Relaxed structures: P63/mmc Ti2AlC(0001) on Pm-3m CuAu3(111)

13 cells of Ti2AlC(0001) on 4 of CuAu3(111), with [52-70] along [10-1]; the film is strained by +2.8% and +2.8% in the plane and −1.3% along its normal. The learned potential PET-MAD placed the film on the substrate, for up to three pairs of terminations. DFT then relaxed up to 6 Å on each side of the interface, with the rest of the substrate held and the rest of the film rigid, and the same atoms of each slab alone.

The interface (26 Al, 60 Au, 26 C, 20 Cu and 52 Ti atoms), relaxed in r2SCAN+rVV10:
184
Lattice="11.3102 0 0 -5.6551 9.7949 0 0 0 35.84" pbc="T T F"
Au 1.398 0.812 6.551
Au 4.26 0.805 6.55
Au 7.053 0.812 6.551
Au 9.915 0.805 6.55
Au 2.833 3.287 6.55
Au 8.488 3.287 6.55
Au -1.43 5.709 6.551
Au 1.433 5.702 6.55
Au 4.226 5.709 6.551
Au 7.088 5.702 6.55
Au 0.005 8.184 6.55
Au 5.66 8.184 6.55
Cu 0.002 3.27 6.728
Cu 5.657 3.27 6.728
Cu -2.826 8.167 6.728
Cu 2.83 8.167 6.728
Au 2.827 0.01 8.93
Cu 5.649 0.004 8.902
Au 8.482 0.01 8.93
Cu 11.304 0.004 8.902
Au 1.422 2.447 8.928
Au 4.235 2.446 8.929
Au 7.077 2.447 8.928
Au 9.89 2.446 8.929
Au -0.001 4.907 8.93
Cu 2.822 4.901 8.902
Au 5.654 4.907 8.93
Cu 8.477 4.901 8.902
Au -1.405 7.344 8.928
Au 1.407 7.343 8.929
Au 4.25 7.344 8.928
Au 7.062 7.343 8.929
Au 0 1.633 11.229
Cu 2.827 1.633 11.229
Au 5.655 1.633 11.229
Cu 8.483 1.633 11.229
Au -1.414 4.081 11.229
Au 1.414 4.081 11.229
Au 4.241 4.081 11.229
Au 7.069 4.081 11.229
Au -2.827 6.53 11.229
Cu 0 6.53 11.229
Au 2.828 6.53 11.229
Cu 5.655 6.53 11.229
Au -4.241 8.979 11.229
Au -1.414 8.979 11.229
Au 1.414 8.979 11.229
Au 4.241 8.979 11.229
Au 7.099 0.793 13.52
Au 4.231 0.855 13.473
Au 9.903 0.873 13.531
Cu 0.024 3.229 13.509
Au 2.823 3.264 13.525
Cu 5.665 3.309 13.511
Au 8.428 3.268 13.531
Au -1.377 5.697 13.471
Au 1.413 5.719 13.541
Au 4.234 5.724 13.532
Cu -2.834 8.167 13.541
Cu 2.782 8.174 13.517
Au 5.603 8.153 13.475
Au 1.44 0.78 13.614
Au 7.073 5.779 13.617
Au -0.047 8.152 13.61
Cu -0.093 0.591 15.848
Cu 0.537 9.576 15.843
Au 4.348 2.46 15.859
Cu 7.985 4.554 15.853
Au -0.044 4.761 15.855
Cu 2.805 4.899 15.914
Au -2.153 6.707 15.936
Au 4.133 7.431 15.862
Au -4.437 8.302 15.938
Au -1.916 9.465 15.94
Au 8.676 0.02 15.978
Au 6.973 2.268 15.977
Au 1.644 2.432 15.966
Au 9.745 2.62 15.982
Au 5.512 5.096 15.97
Au 1.245 7.144 15.985
Ti 2.328 0.137 18.116
Ti 5.408 0.905 18.14
Ti -1.925 4.642 18.137
Ti 7.185 6.844 18.118
Ti -1.046 7.697 18.117
Ti 4.978 9.126 18.134
Ti 8.473 1.625 18.217
Ti 0.191 2.39 18.183
Ti 3.219 3.167 18.182
Ti 6.299 3.868 18.19
Ti 1.125 5.409 18.181
Ti 4.115 6.103 18.184
Ti 1.975 8.417 18.187
C 3.663 1.381 19.245
C -0.644 5.918 19.245
C 5.439 7.38 19.245
C -2.835 8.157 19.215
C 0.62 0.617 19.252
C 6.725 2.121 19.306
C -1.534 2.896 19.307
C 1.5 3.644 19.302
C 4.559 4.375 19.303
C 7.623 5.127 19.253
C 2.397 6.659 19.303
C 0.217 8.935 19.254
C 3.266 9.662 19.308
Ti 7.162 0.373 20.417
Ti 10.219 1.12 20.416
Ti 1.937 1.869 20.404
Ti 4.98 2.619 20.415
Ti 8.043 3.394 20.416
Ti -0.229 4.158 20.413
Ti 2.819 4.893 20.436
Ti 5.878 5.643 20.406
Ti -2.39 6.414 20.375
Ti 0.642 7.17 20.407
Ti 3.71 7.903 20.415
Ti -4.572 8.647 20.375
Ti -1.547 9.417 20.376
Al 2.388 0.125 22.65
Al 5.433 0.879 22.65
Al 8.478 1.632 22.65
Al 0.213 2.386 22.65
Al 3.258 3.139 22.65
Al 6.303 3.893 22.65
Al -1.962 4.646 22.65
Al 1.083 5.399 22.65
Al 4.128 6.153 22.65
Al 7.173 6.906 22.65
Al -1.092 7.66 22.65
Al 1.953 8.413 22.65
Al 4.998 9.167 22.65
Ti 7.175 0.375 24.868
Ti 10.22 1.128 24.868
Ti 1.954 1.882 24.868
Ti 5 2.635 24.868
Ti 8.045 3.389 24.868
Ti -0.22 4.142 24.868
Ti 2.825 4.896 24.868
Ti 5.87 5.649 24.868
Ti -2.396 6.402 24.868
Ti 0.649 7.156 24.868
Ti 3.695 7.909 24.868
Ti -4.571 8.663 24.868
Ti -1.526 9.416 24.868
C 0.649 0.626 25.996
C 3.694 1.38 25.996
C 6.739 2.133 25.996
C -1.526 2.887 25.996
C 1.519 3.64 25.996
C 4.564 4.394 25.996
C 7.609 5.147 25.996
C -0.656 5.901 25.996
C 2.389 6.654 25.996
C 5.434 7.407 25.996
C -2.831 8.161 25.996
C 0.214 8.914 25.996
C 3.259 9.668 25.996
Ti 2.389 0.124 27.137
Ti 5.434 0.877 27.137
Ti 8.479 1.631 27.137
Ti 0.214 2.384 27.137
Ti 3.259 3.137 27.137
Ti 6.304 3.891 27.137
Ti -1.961 4.644 27.137
Ti 1.084 5.398 27.137
Ti 4.129 6.151 27.137
Ti 7.174 6.905 27.137
Ti -1.091 7.658 27.137
Ti 1.954 8.412 27.137
Ti 4.999 9.165 27.137
Al 7.178 0.381 29.336
Al 10.223 1.134 29.336
Al 1.958 1.888 29.336
Al 5.003 2.641 29.336
Al 8.048 3.395 29.336
Al -0.217 4.148 29.336
Al 2.828 4.902 29.336
Al 5.873 5.655 29.336
Al -2.392 6.409 29.336
Al 0.653 7.162 29.336
Al 3.698 7.915 29.336
Al -4.567 8.669 29.336
Al -1.522 9.422 29.336

The strained slab of P63/mmc Ti2AlC(0001) alone (26 Al, 26 C and 52 Ti atoms), relaxed in r2SCAN+rVV10:
104
Lattice="11.3102 0 0 -5.6551 9.7949 0 0 0 25.6" pbc="T T F"
Ti 2.386 0.112 7.223
Ti 5.431 0.865 7.223
Ti 8.476 1.619 7.223
Ti 0.211 2.372 7.223
Ti 3.256 3.126 7.223
Ti 6.301 3.879 7.223
Ti -1.964 4.632 7.223
Ti 1.081 5.386 7.223
Ti 4.126 6.139 7.223
Ti 7.172 6.893 7.223
Ti -1.094 7.646 7.223
Ti 1.951 8.4 7.223
Ti 4.996 9.153 7.223
C 0.643 0.614 8.276
C 3.689 1.368 8.276
C 6.734 2.121 8.276
C -1.531 2.875 8.276
C 1.514 3.628 8.276
C 4.559 4.381 8.276
C 7.604 5.135 8.276
C -0.662 5.888 8.276
C 2.384 6.642 8.276
C 5.429 7.395 8.276
C -2.837 8.149 8.276
C 0.209 8.902 8.276
C 3.254 9.656 8.276
Ti 7.17 0.364 9.448
Ti 10.215 1.117 9.448
Ti 1.95 1.871 9.448
Ti 4.995 2.624 9.448
Ti 8.04 3.378 9.448
Ti -0.225 4.131 9.448
Ti 2.82 4.885 9.448
Ti 5.865 5.638 9.448
Ti -2.4 6.392 9.448
Ti 0.645 7.145 9.448
Ti 3.69 7.899 9.448
Ti -4.575 8.652 9.448
Ti -1.53 9.405 9.448
Al 2.385 0.116 11.678
Al 5.43 0.869 11.678
Al 8.475 1.623 11.678
Al 0.21 2.376 11.678
Al 3.255 3.13 11.678
Al 6.3 3.883 11.678
Al -1.965 4.636 11.678
Al 1.08 5.39 11.678
Al 4.125 6.143 11.678
Al 7.17 6.897 11.678
Al -1.095 7.65 11.678
Al 1.95 8.404 11.678
Al 4.995 9.157 11.678
Ti 7.171 0.365 13.895
Ti 10.217 1.119 13.895
Ti 1.951 1.872 13.895
Ti 4.997 2.626 13.895
Ti 8.041 3.379 13.895
Ti -0.224 4.133 13.895
Ti 2.821 4.886 13.895
Ti 5.867 5.639 13.895
Ti -2.399 6.393 13.895
Ti 0.646 7.146 13.895
Ti 3.691 7.9 13.895
Ti -4.574 8.653 13.895
Ti -1.529 9.407 13.895
C 0.646 0.617 15.024
C 3.691 1.37 15.024
C 6.736 2.124 15.024
C -1.529 2.877 15.024
C 1.516 3.631 15.024
C 4.561 4.384 15.024
C 7.606 5.138 15.024
C -0.659 5.891 15.024
C 2.386 6.644 15.024
C 5.431 7.398 15.024
C -2.834 8.151 15.024
C 0.211 8.905 15.024
C 3.256 9.658 15.024
Ti 2.386 0.114 16.164
Ti 5.431 0.867 16.164
Ti 8.476 1.621 16.164
Ti 0.211 2.374 16.164
Ti 3.256 3.128 16.164
Ti 6.301 3.881 16.164
Ti -1.964 4.635 16.164
Ti 1.081 5.388 16.164
Ti 4.126 6.142 16.164
Ti 7.171 6.895 16.164
Ti -1.094 7.649 16.164
Ti 1.951 8.402 16.164
Ti 4.996 9.155 16.164
Al 7.175 0.371 18.363
Al 10.22 1.125 18.363
Al 1.955 1.878 18.363
Al 5 2.632 18.363
Al 8.045 3.385 18.363
Al -0.22 4.139 18.363
Al 2.825 4.892 18.363
Al 5.87 5.646 18.363
Al -2.395 6.399 18.363
Al 0.65 7.152 18.363
Al 3.695 7.906 18.363
Al -4.57 8.659 18.363
Al -1.525 9.413 18.363

The interface (26 Al, 60 Au, 26 C, 20 Cu and 52 Ti atoms), relaxed in r2SCAN+rVV10:
184
Lattice="11.3102 0 0 -5.6551 9.7949 0 0 0 35.84" pbc="T T F"
Au 1.398 0.812 6.636
Au 4.26 0.805 6.636
Au 7.053 0.812 6.636
Au 9.915 0.805 6.636
Au 2.833 3.287 6.636
Au 8.488 3.287 6.636
Au -1.43 5.709 6.636
Au 1.433 5.702 6.636
Au 4.226 5.709 6.636
Au 7.088 5.702 6.636
Au 0.005 8.184 6.636
Au 5.66 8.184 6.636
Cu 0.002 3.27 6.814
Cu 5.657 3.27 6.814
Cu -2.826 8.167 6.814
Cu 2.83 8.167 6.814
Au 2.827 0.01 9.016
Cu 5.649 0.004 8.988
Au 8.482 0.01 9.016
Cu 11.304 0.004 8.988
Au 1.422 2.447 9.014
Au 4.235 2.446 9.015
Au 7.077 2.447 9.014
Au 9.89 2.446 9.015
Au -0.001 4.907 9.016
Cu 2.822 4.901 8.988
Au 5.654 4.907 9.016
Cu 8.477 4.901 8.988
Au -1.405 7.344 9.014
Au 1.407 7.343 9.015
Au 4.25 7.344 9.014
Au 7.062 7.343 9.015
Au 0 1.633 11.315
Cu 2.827 1.633 11.315
Au 5.655 1.633 11.315
Cu 8.483 1.633 11.315
Au -1.414 4.081 11.315
Au 1.414 4.081 11.315
Au 4.241 4.081 11.315
Au 7.069 4.081 11.315
Au -2.827 6.53 11.315
Cu 0 6.53 11.315
Au 2.828 6.53 11.315
Cu 5.655 6.53 11.315
Au -4.241 8.979 11.315
Au -1.414 8.979 11.315
Au 1.414 8.979 11.315
Au 4.241 8.979 11.315
Au 1.375 0.785 13.593
Au 4.204 0.771 13.607
Au 9.855 0.84 13.636
Au 7.039 0.871 13.607
Au 2.814 3.219 13.616
Cu 0 3.265 13.559
Cu 5.631 3.28 13.595
Au 8.476 3.305 13.585
Au -1.37 5.734 13.61
Au 1.456 5.706 13.598
Cu -2.841 8.135 13.601
Au 0.056 8.163 13.61
Cu 2.851 8.172 13.609
Au 4.264 5.693 13.664
Au 7.077 5.736 13.677
Au 5.626 8.151 13.658
Cu 5.625 0.013 15.913
Au 4.252 2.363 15.948
Au 7.07 2.577 15.939
Cu 2.881 4.707 15.941
Au -1.348 7.429 15.943
Au 8.328 0.045 15.97
Cu 11.058 0.054 15.966
Au 1.308 2.32 15.953
Au -1.504 2.611 15.963
Au 0.14 4.881 15.951
Cu -2.702 5.088 15.952
Au 1.468 7.273 15.977
Au -2.917 9.776 15.957
Au 5.641 4.912 16.09
Au -4.252 7.387 16.07
Au 4.205 7.368 16.056
Al 4.08 0.606 18.033
Al 6.884 1.126 18.018
Al 7.412 4.21 18.039
Al 2.754 6.176 18.038
Al 0.268 8.216 18.009
Al -4.502 9.257 18.032
Al -0.427 1.693 18.051
Al 4.547 3.634 18.111
Al 1.602 3.688 18.054
Al -1.174 4.455 18.057
Al -2.604 7.025 18.101
Al 3.711 8.954 18.101
Al 5.651 6.561 18.166
Ti 10.49 0.245 20.328
Ti 2.168 1.044 20.261
Ti 5.213 1.806 20.287
Ti 8.271 2.529 20.259
Ti -0.005 3.285 20.321
Ti 3.037 4.104 20.328
Ti 6.049 4.806 20.343
Ti -2.234 5.514 20.328
Ti 0.85 6.295 20.254
Ti 3.936 7.075 20.343
Ti -4.35 7.774 20.342
Ti -1.337 8.558 20.281
Ti 1.751 9.302 20.281
C 5.646 0.024 21.394
C 8.706 0.773 21.399
C 0.447 1.532 21.441
C 3.466 2.298 21.405
C 6.529 3.029 21.417
C -1.756 3.772 21.438
C 1.285 4.563 21.435
C -0.888 6.794 21.397
C 2.152 7.554 21.412
C -3.051 9.08 21.416
C 4.333 5.316 21.472
C 7.377 6.035 21.471
C 5.231 8.311 21.471
Ti 3.909 0.536 22.53
Ti 6.956 1.275 22.528
Ti 9.994 2.025 22.544
Ti 1.74 2.793 22.545
Ti -0.45 5.056 22.544
Ti 0.419 8.063 22.526
Ti 4.775 3.536 22.558
Ti 7.816 4.271 22.561
Ti 2.582 5.821 22.561
Ti 5.646 6.555 22.591
Ti -2.612 7.313 22.556
Ti 3.466 8.819 22.555
Ti -4.77 9.576 22.562
Al 10.435 0.274 24.81
Al 2.169 1.028 24.81
Al 5.215 1.781 24.81
Al 8.26 2.535 24.81
Al -0.006 3.288 24.81
Al 3.039 4.042 24.81
Al 6.084 4.795 24.81
Al -2.181 5.549 24.81
Al 0.864 6.302 24.81
Al 3.91 7.056 24.81
Al -4.356 7.809 24.81
Al -1.311 8.562 24.81
Al 1.734 9.316 24.81
Ti 3.909 0.525 27.032
Ti 6.954 1.279 27.032
Ti 9.999 2.032 27.032
Ti 1.734 2.786 27.032
Ti 4.779 3.539 27.032
Ti 7.824 4.293 27.032
Ti -0.441 5.046 27.032
Ti 2.604 5.8 27.032
Ti 5.649 6.553 27.032
Ti -2.616 7.306 27.032
Ti 0.429 8.06 27.032
Ti 3.474 8.813 27.032
Ti -4.791 9.567 27.032
C 5.649 0.024 28.174
C 8.694 0.777 28.174
C 0.429 1.531 28.174
C 3.474 2.284 28.174
C 6.519 3.038 28.174
C -1.746 3.791 28.174
C 1.299 4.544 28.174
C 4.344 5.298 28.174
C 7.389 6.051 28.174
C -0.876 6.805 28.174
C 2.169 7.558 28.174
C 5.214 8.312 28.174
C -3.051 9.065 28.174
Ti 10.433 0.276 29.253
Ti 2.168 1.029 29.253
Ti 5.213 1.783 29.253
Ti 8.258 2.536 29.253
Ti -0.007 3.289 29.253
Ti 3.038 4.043 29.253
Ti 6.083 4.796 29.253
Ti -2.182 5.55 29.253
Ti 0.863 6.303 29.253
Ti 3.908 7.057 29.253
Ti -4.357 7.81 29.253
Ti -1.312 8.564 29.253
Ti 1.733 9.317 29.253

The strained slab of P63/mmc Ti2AlC(0001) alone (26 Al, 26 C and 52 Ti atoms), relaxed in r2SCAN+rVV10:
104
Lattice="11.3102 0 0 -5.6551 9.7949 0 0 0 25.6" pbc="T T F"
Al 3.909 0.53 7.207
Al 6.954 1.283 7.207
Al 9.999 2.037 7.207
Al 1.735 2.79 7.207
Al 4.779 3.544 7.207
Al 7.824 4.297 7.207
Al -0.441 5.051 7.207
Al 2.604 5.804 7.207
Al 5.65 6.558 7.207
Al -2.616 7.311 7.207
Al 0.429 8.065 7.207
Al 3.474 8.818 7.207
Al -4.791 9.572 7.207
Ti 10.432 0.279 9.398
Ti 2.167 1.033 9.398
Ti 5.212 1.786 9.398
Ti 8.257 2.54 9.398
Ti -0.008 3.293 9.398
Ti 3.037 4.047 9.398
Ti 6.082 4.8 9.398
Ti -2.183 5.553 9.398
Ti 0.862 6.307 9.398
Ti 3.907 7.06 9.398
Ti -4.358 7.814 9.398
Ti -1.313 8.568 9.398
Ti 1.732 9.321 9.398
C 5.647 0.028 10.543
C 8.692 0.782 10.543
C 0.427 1.535 10.543
C 3.472 2.288 10.543
C 6.517 3.042 10.543
C -1.748 3.795 10.543
C 1.297 4.549 10.543
C 4.342 5.302 10.543
C 7.387 6.056 10.543
C -0.878 6.809 10.543
C 2.167 7.563 10.543
C 5.212 8.316 10.543
C -3.053 9.07 10.543
Ti 3.908 0.531 11.655
Ti 6.953 1.284 11.655
Ti 9.998 2.038 11.655
Ti 1.733 2.791 11.655
Ti 4.778 3.545 11.655
Ti 7.823 4.298 11.655
Ti -0.442 5.051 11.655
Ti 2.603 5.805 11.655
Ti 5.648 6.559 11.655
Ti -2.617 7.312 11.655
Ti 0.428 8.065 11.655
Ti 3.473 8.819 11.655
Ti -4.793 9.572 11.655
Al 10.436 0.279 13.922
Al 2.171 1.032 13.922
Al 5.216 1.785 13.922
Al 8.261 2.539 13.922
Al -0.004 3.292 13.922
Al 3.041 4.046 13.922
Al 6.086 4.799 13.922
Al -2.179 5.553 13.922
Al 0.866 6.306 13.922
Al 3.911 7.06 13.922
Al -4.354 7.813 13.922
Al -1.309 8.566 13.922
Al 1.736 9.32 13.922
Ti 3.911 0.529 16.144
Ti 6.956 1.283 16.144
Ti 10.001 2.036 16.144
Ti 1.736 2.79 16.144
Ti 4.781 3.543 16.144
Ti 7.826 4.297 16.144
Ti -0.439 5.05 16.144
Ti 2.606 5.804 16.144
Ti 5.651 6.557 16.144
Ti -2.614 7.311 16.144
Ti 0.431 8.064 16.144
Ti 3.476 8.818 16.144
Ti -4.789 9.571 16.144
C 5.651 0.028 17.286
C 8.696 0.781 17.286
C 0.431 1.535 17.286
C 3.476 2.288 17.286
C 6.521 3.042 17.286
C -1.744 3.795 17.286
C 1.301 4.548 17.286
C 4.346 5.302 17.286
C 7.391 6.055 17.286
C -0.874 6.809 17.286
C 2.171 7.562 17.286
C 5.216 8.316 17.286
C -3.049 9.069 17.286
Ti 10.435 0.28 18.365
Ti 2.17 1.033 18.365
Ti 5.215 1.787 18.365
Ti 8.26 2.54 18.365
Ti -0.005 3.294 18.365
Ti 3.04 4.047 18.365
Ti 6.085 4.801 18.365
Ti -2.18 5.554 18.365
Ti 0.865 6.307 18.365
Ti 3.91 7.061 18.365
Ti -4.355 7.814 18.365
Ti -1.31 8.568 18.365
Ti 1.735 9.321 18.365
